Relaxed structures: I41/amd Sn(101) on Pm-3n Mo3Ga(111)

4 cells of Sn(101) on 2 of Mo3Ga(111), with [10-1] along [10-1]; the film is strained by +5.0% and +3.6% in the plane and −3.8% along its normal. The learned potential PET-MAD placed the film on the substrate, for up to three pairs of terminations. DFT then relaxed up to 6 Å on each side of the interface, with the rest of the substrate held and the rest of the film rigid, and the same atoms of each slab alone.

The interface (18 Ga, 54 Mo and 40 Sn atoms), relaxed in r2SCAN+rVV10:
112
Lattice="6.9794 0 0 0 12.0886 0 0 0 38.4" pbc="T T F"
Ga 0 0.002 6.909
Ga 3.49 6.046 6.909
Mo 4.231 0.515 7.696
Mo 1.831 2.121 7.696
Mo 4.414 3.401 7.691
Mo 0.741 6.559 7.696
Mo 5.321 8.165 7.696
Mo 0.924 9.445 7.691
Ga -0.001 4.03 8.268
Ga 3.489 10.074 8.268
Mo 1.766 0.088 8.937
Mo 6.022 1.487 8.934
Mo 2.686 4.475 8.936
Mo 5.256 6.132 8.937
Mo 2.532 7.532 8.934
Mo 6.176 10.519 8.936
Ga 3.491 2.016 9.809
Ga 0.002 8.06 9.809
Mo 0.864 2.533 10.388
Mo 5.251 4.032 10.392
Mo 0.866 5.526 10.389
Mo 4.354 8.577 10.388
Mo 1.761 10.076 10.392
Mo 4.356 11.571 10.389
Ga 0.001 0.001 11.083
Ga 3.49 6.045 11.083
Mo 2.612 0.478 11.821
Mo 5.259 2.022 11.822
Mo 2.597 3.544 11.822
Mo 6.101 6.522 11.821
Mo 1.77 8.067 11.822
Mo 6.087 9.588 11.822
Ga 0 4.029 12.526
Ga 3.49 10.074 12.526
Mo 5.234 0 13.239
Mo 0.872 1.511 13.239
Mo 4.362 4.533 13.239
Mo 1.745 6.044 13.239
Mo 4.362 7.555 13.239
Mo 0.872 10.578 13.239
Ga 3.491 2.015 13.937
Ga -0.001 8.061 13.937
Mo 6.103 2.511 14.663
Mo 1.758 4.033 14.665
Mo 6.098 5.547 14.665
Mo 2.609 8.56 14.661
Mo 5.242 10.078 14.664
Mo 2.61 11.593 14.666
Ga 0.006 0.004 15.386
Ga 3.489 6.053 15.387
Mo 4.357 0.502 16.073
Mo 1.75 2.02 16.07
Mo 4.369 3.526 16.075
Mo 0.864 6.55 16.072
Mo 5.233 8.068 16.066
Mo 0.876 9.57 16.083
Ga 0.002 4.029 16.771
Ga 3.481 10.071 16.763
Mo 6.158 1.512 17.532
Mo 2.591 4.576 17.515
Mo 5.214 5.999 17.52
Mo 6.076 10.63 17.52
Mo 1.729 12.053 17.543
Mo 2.647 7.545 17.553
Ga 3.502 2.022 18.147
Ga 6.963 8.069 18.142
Mo 0.952 2.536 18.85
Mo 5.228 3.964 18.872
Mo 0.837 5.606 18.856
Mo 4.409 8.607 18.853
Mo 1.731 9.99 18.886
Mo 4.295 11.632 18.857
Sn 1.887 0.437 20.446
Sn 5.739 1.369 20.389
Sn 2.94 4.285 20.363
Sn 5.434 6.517 20.375
Sn 6.405 10.273 20.378
Sn 2.193 7.45 20.455
Sn 6.958 4.004 21.154
Sn 3.538 10.068 21.214
Sn 2.257 3.953 23.221
Sn 2.303 0.924 23.448
Sn 5.301 1.029 23.372
Sn 5.325 6.991 23.369
Sn 5.737 10.031 23.443
Sn 2.329 7.041 23.508
Sn 1.737 10.016 23.649
Sn 5.898 4.005 23.897
Sn 0.189 0.99 25.936
Sn 3.678 4.012 25.936
Sn 0.189 7.034 25.936
Sn 3.678 10.056 25.936
Sn 4.081 0.989 26.509
Sn 0.592 4.011 26.509
Sn 4.081 7.033 26.509
Sn 0.592 10.055 26.509
Sn 1.913 0.994 28.72
Sn 5.403 4.016 28.72
Sn 1.913 7.038 28.72
Sn 5.403 10.06 28.72
Sn 5.738 0.995 29.143
Sn 2.249 4.017 29.143
Sn 5.738 7.039 29.143
Sn 2.249 10.061 29.143
Sn 3.545 0.998 31.323
Sn 0.056 4.02 31.323
Sn 3.545 7.042 31.323
Sn 0.056 10.065 31.323
Sn 0.568 0.999 31.608
Sn 4.058 4.021 31.608
Sn 0.568 7.043 31.608
Sn 4.058 10.066 31.608

The slab of Pm-3n Mo3Ga(111) alone (18 Ga and 54 Mo atoms), relaxed in r2SCAN+rVV10:
72
Lattice="6.9794 0 0 0 12.0886 0 0 0 25.6" pbc="T T F"
Ga 0 0.002 6.893
Ga 3.49 6.046 6.893
Mo 4.231 0.515 7.681
Mo 1.831 2.121 7.681
Mo 4.414 3.401 7.676
Mo 0.741 6.559 7.681
Mo 5.321 8.165 7.681
Mo 0.924 9.445 7.676
Ga -0.001 4.03 8.253
Ga 3.489 10.074 8.253
Mo 1.766 0.088 8.921
Mo 6.022 1.487 8.919
Mo 2.686 4.475 8.921
Mo 5.256 6.132 8.921
Mo 2.532 7.532 8.919
Mo 6.176 10.519 8.921
Ga 3.491 2.016 9.794
Ga 0.002 8.06 9.794
Mo 0.864 2.533 10.372
Mo 5.251 4.032 10.376
Mo 0.866 5.526 10.373
Mo 4.354 8.577 10.372
Mo 1.761 10.076 10.376
Mo 4.356 11.571 10.373
Ga 0.001 0.001 11.067
Ga 3.49 6.045 11.067
Mo 2.612 0.478 11.805
Mo 5.259 2.022 11.807
Mo 2.597 3.544 11.807
Mo 6.101 6.522 11.805
Mo 1.77 8.067 11.807
Mo 6.087 9.588 11.807
Ga 0 4.029 12.511
Ga 3.49 10.074 12.511
Mo 5.234 0 13.223
Mo 0.872 1.511 13.223
Mo 4.362 4.533 13.223
Mo 1.745 6.044 13.223
Mo 4.362 7.555 13.223
Mo 0.872 10.578 13.223
Ga 3.49 2.014 13.913
Ga 0 8.058 13.913
Mo 6.082 2.49 14.634
Mo 1.775 4.024 14.634
Mo 6.087 5.568 14.64
Mo 2.592 8.534 14.634
Mo 5.265 10.068 14.634
Mo 2.597 11.612 14.64
Ga 3.483 6.04 15.391
Ga 6.973 12.084 15.391
Mo 4.364 0.537 16.079
Mo 1.762 1.995 16.066
Mo 4.336 3.514 16.075
Mo 0.874 6.582 16.08
Mo 5.251 8.039 16.066
Mo 0.847 9.557 16.076
Ga 6.977 4.028 16.616
Ga 3.487 10.072 16.616
Mo 6.193 1.554 17.547
Mo 5.221 5.946 17.547
Mo 2.703 7.598 17.547
Mo 1.732 11.99 17.548
Mo 2.528 4.582 17.552
Mo 6.018 10.626 17.552
Ga 3.478 2.023 18.26
Ga 6.966 8.066 18.26
Mo 0.98 2.725 18.717
Mo 5.335 3.841 18.704
Mo 0.647 5.549 18.706
Mo 4.468 8.771 18.718
Mo 1.843 9.884 18.703
Mo 4.138 11.594 18.705

The strained slab of I41/amd Sn(101) alone (40 Sn atoms), relaxed in r2SCAN+rVV10:
40
Lattice="6.9794 0 0 0 12.0886 0 0 0 24" pbc="T T F"
Sn 3.755 1.01 6.511
Sn 0.266 4.032 6.511
Sn 3.756 7.054 6.511
Sn 0.266 10.076 6.512
Sn 0.755 1.01 6.705
Sn 4.245 4.032 6.705
Sn 0.755 7.054 6.705
Sn 4.245 10.076 6.705
Sn 5.63 1.008 9.024
Sn 2.14 4.031 9.024
Sn 5.63 7.053 9.025
Sn 2.141 10.075 9.024
Sn 2.452 1.009 9.4
Sn 5.942 4.03 9.4
Sn 2.452 7.053 9.4
Sn 5.942 10.075 9.4
Sn 0.297 1.004 11.709
Sn 3.787 4.026 11.709
Sn 0.297 7.048 11.709
Sn 3.787 10.07 11.709
Sn 4.19 1.003 12.281
Sn 0.7 4.025 12.281
Sn 4.19 7.047 12.281
Sn 0.7 10.069 12.281
Sn 2.022 1.008 14.491
Sn 5.511 4.03 14.491
Sn 2.022 7.052 14.491
Sn 5.511 10.074 14.491
Sn 5.847 1.009 14.915
Sn 2.357 4.031 14.915
Sn 5.847 7.053 14.915
Sn 2.357 10.075 14.915
Sn 3.654 1.012 17.096
Sn 0.164 4.034 17.096
Sn 3.654 7.056 17.096
Sn 0.164 10.079 17.096
Sn 0.676 1.013 17.38
Sn 4.166 4.035 17.38
Sn 0.676 7.057 17.38
Sn 4.166 10.08 17.38

The interface (18 Ga, 54 Mo and 40 Sn atoms), relaxed in r2SCAN+rVV10:
112
Lattice="6.9794 0 0 0 12.0886 0 0 0 38.4" pbc="T T F"
Mo 4.135 0.504 7.225
Mo 1.864 2.206 7.225
Mo 4.472 3.33 7.226
Mo 0.645 6.548 7.225
Mo 5.354 8.25 7.225
Mo 0.982 9.375 7.226
Ga 0 4.03 7.728
Ga 3.49 10.074 7.728
Mo 1.751 0.082 8.399
Mo 6.03 1.479 8.4
Mo 2.687 4.49 8.399
Mo 5.24 6.126 8.399
Mo 2.541 7.524 8.4
Mo 6.176 10.534 8.399
Ga 3.49 2.016 9.329
Ga 0.001 8.06 9.329
Mo 0.859 2.522 9.837
Mo 5.245 4.04 9.841
Mo 0.877 5.528 9.838
Mo 4.348 8.567 9.837
Mo 1.755 10.085 9.841
Mo 4.367 11.572 9.838
Ga 0.001 0.001 10.543
Ga 3.491 6.045 10.543
Mo 2.599 0.475 11.301
Mo 5.268 2.013 11.3
Mo 2.601 3.556 11.301
Mo 6.089 6.519 11.301
Mo 1.778 8.057 11.3
Mo 6.091 9.601 11.301
Ga 0 4.029 11.991
Ga 3.49 10.074 11.991
Mo 5.234 0 12.703
Mo 0.872 1.511 12.703
Mo 4.362 4.533 12.703
Mo 1.745 6.044 12.703
Mo 4.362 7.555 12.703
Mo 0.872 10.578 12.703
Ga 3.49 2.015 13.415
Ga 0 8.059 13.415
Mo 6.099 2.516 14.129
Mo 1.744 4.027 14.131
Mo 6.098 5.543 14.134
Mo 2.611 8.559 14.132
Mo 5.231 10.071 14.132
Mo 2.61 11.586 14.135
Ga 6.978 0 14.85
Ga 3.489 6.045 14.853
Mo 4.355 0.495 15.549
Mo 0.872 6.54 15.549
Mo 1.736 2.027 15.551
Mo 4.379 3.525 15.562
Mo 5.232 8.068 15.552
Mo 0.885 9.569 15.558
Ga 6.978 4.03 16.253
Ga 3.491 10.074 16.261
Mo 2.559 4.536 16.948
Mo 6.106 1.554 16.962
Mo 5.264 6.003 16.957
Mo 2.622 7.605 16.971
Mo 6.058 10.579 16.954
Mo 1.771 12.049 16.953
Ga 3.478 2.013 17.616
Ga 6.97 8.045 17.612
Mo 0.917 2.579 18.393
Mo 5.239 3.929 18.391
Mo 0.789 5.565 18.394
Mo 4.427 8.614 18.39
Mo 1.734 9.996 18.383
Mo 4.297 11.623 18.391
Ga 0.009 0.024 18.876
Ga 3.508 6.036 18.867
Sn 2.293 0.663 20.086
Sn 2.902 3.769 20.079
Sn 5.737 6.701 20.148
Sn 1.833 7.681 20.078
Sn 6.408 9.83 20.075
Sn 5.329 1.629 20.174
Sn 0.021 4.062 20.73
Sn 3.472 10.084 20.683
Sn 5.707 10.16 22.957
Sn 1.857 1.04 23.063
Sn 2.348 4.098 23.092
Sn 1.879 7.144 23.052
Sn 5.861 1.115 23.156
Sn 5.875 7.106 23.201
Sn 5.342 4.126 23.276
Sn 2.484 10.144 23.471
Sn 3.754 1.084 25.593
Sn 0.265 4.106 25.593
Sn 3.754 7.128 25.593
Sn 0.265 10.151 25.593
Sn 0.667 1.083 26.165
Sn 4.157 4.105 26.165
Sn 0.667 7.127 26.165
Sn 4.157 10.149 26.165
Sn 5.479 1.088 28.376
Sn 1.989 4.11 28.376
Sn 5.479 7.132 28.376
Sn 1.989 10.155 28.376
Sn 2.325 1.089 28.799
Sn 5.814 4.112 28.799
Sn 2.325 7.134 28.799
Sn 5.814 10.156 28.799
Sn 0.132 1.093 30.98
Sn 3.621 4.115 30.98
Sn 0.132 7.137 30.98
Sn 3.621 10.159 30.98
Sn 4.133 1.094 31.264
Sn 0.644 4.116 31.264
Sn 4.133 7.138 31.264
Sn 0.644 10.16 31.264

The slab of Pm-3n Mo3Ga(111) alone (18 Ga and 54 Mo atoms), relaxed in r2SCAN+rVV10:
72
Lattice="6.9794 0 0 0 12.0886 0 0 0 25.6" pbc="T T F"
Mo 4.135 0.504 6.891
Mo 1.864 2.206 6.891
Mo 4.472 3.33 6.892
Mo 0.645 6.548 6.891
Mo 5.354 8.25 6.891
Mo 0.982 9.375 6.892
Ga 0 4.03 7.394
Ga 3.49 10.074 7.394
Mo 1.751 0.082 8.065
Mo 6.03 1.479 8.066
Mo 2.687 4.49 8.065
Mo 5.24 6.126 8.065
Mo 2.541 7.524 8.066
Mo 6.176 10.534 8.065
Ga 3.49 2.016 8.995
Ga 0.001 8.06 8.995
Mo 0.859 2.522 9.503
Mo 5.245 4.04 9.507
Mo 0.877 5.528 9.504
Mo 4.348 8.567 9.503
Mo 1.755 10.085 9.507
Mo 4.367 11.572 9.504
Ga 0.001 0.001 10.209
Ga 3.491 6.045 10.209
Mo 2.599 0.475 10.966
Mo 5.268 2.013 10.966
Mo 2.601 3.556 10.967
Mo 6.089 6.519 10.966
Mo 1.778 8.057 10.966
Mo 6.091 9.601 10.967
Ga 0 4.029 11.657
Ga 3.49 10.074 11.657
Mo 5.234 0 12.369
Mo 0.872 1.511 12.369
Mo 4.362 4.533 12.369
Mo 1.745 6.044 12.369
Mo 4.362 7.555 12.369
Mo 0.872 10.578 12.369
Ga 3.49 2.015 13.081
Ga 0 8.059 13.081
Mo 6.092 2.503 13.796
Mo 1.761 4.029 13.794
Mo 6.097 5.556 13.794
Mo 2.603 8.547 13.796
Mo 5.25 10.073 13.794
Mo 2.608 11.6 13.793
Ga 6.978 0.002 14.547
Ga 3.488 6.046 14.546
Mo 4.353 0.521 15.222
Mo 1.753 2.024 15.237
Mo 4.358 3.517 15.222
Mo 0.864 6.565 15.222
Mo 5.243 8.069 15.237
Mo 0.868 9.561 15.222
Ga 6.976 4.039 15.841
Ga 3.487 10.083 15.841
Mo 6.146 1.584 16.696
Mo 2.529 4.561 16.69
Mo 5.252 5.963 16.686
Mo 2.656 7.628 16.696
Mo 6.019 10.605 16.69
Mo 1.763 12.008 16.686
Ga 3.492 2.002 17.377
Ga 0.001 8.045 17.377
Mo 0.969 2.582 17.888
Mo 5.254 3.904 17.901
Mo 0.76 5.551 17.928
Mo 4.457 8.628 17.888
Mo 1.763 9.947 17.901
Mo 4.25 11.597 17.927
Ga 6.976 0.007 18.675
Ga 3.485 6.051 18.676
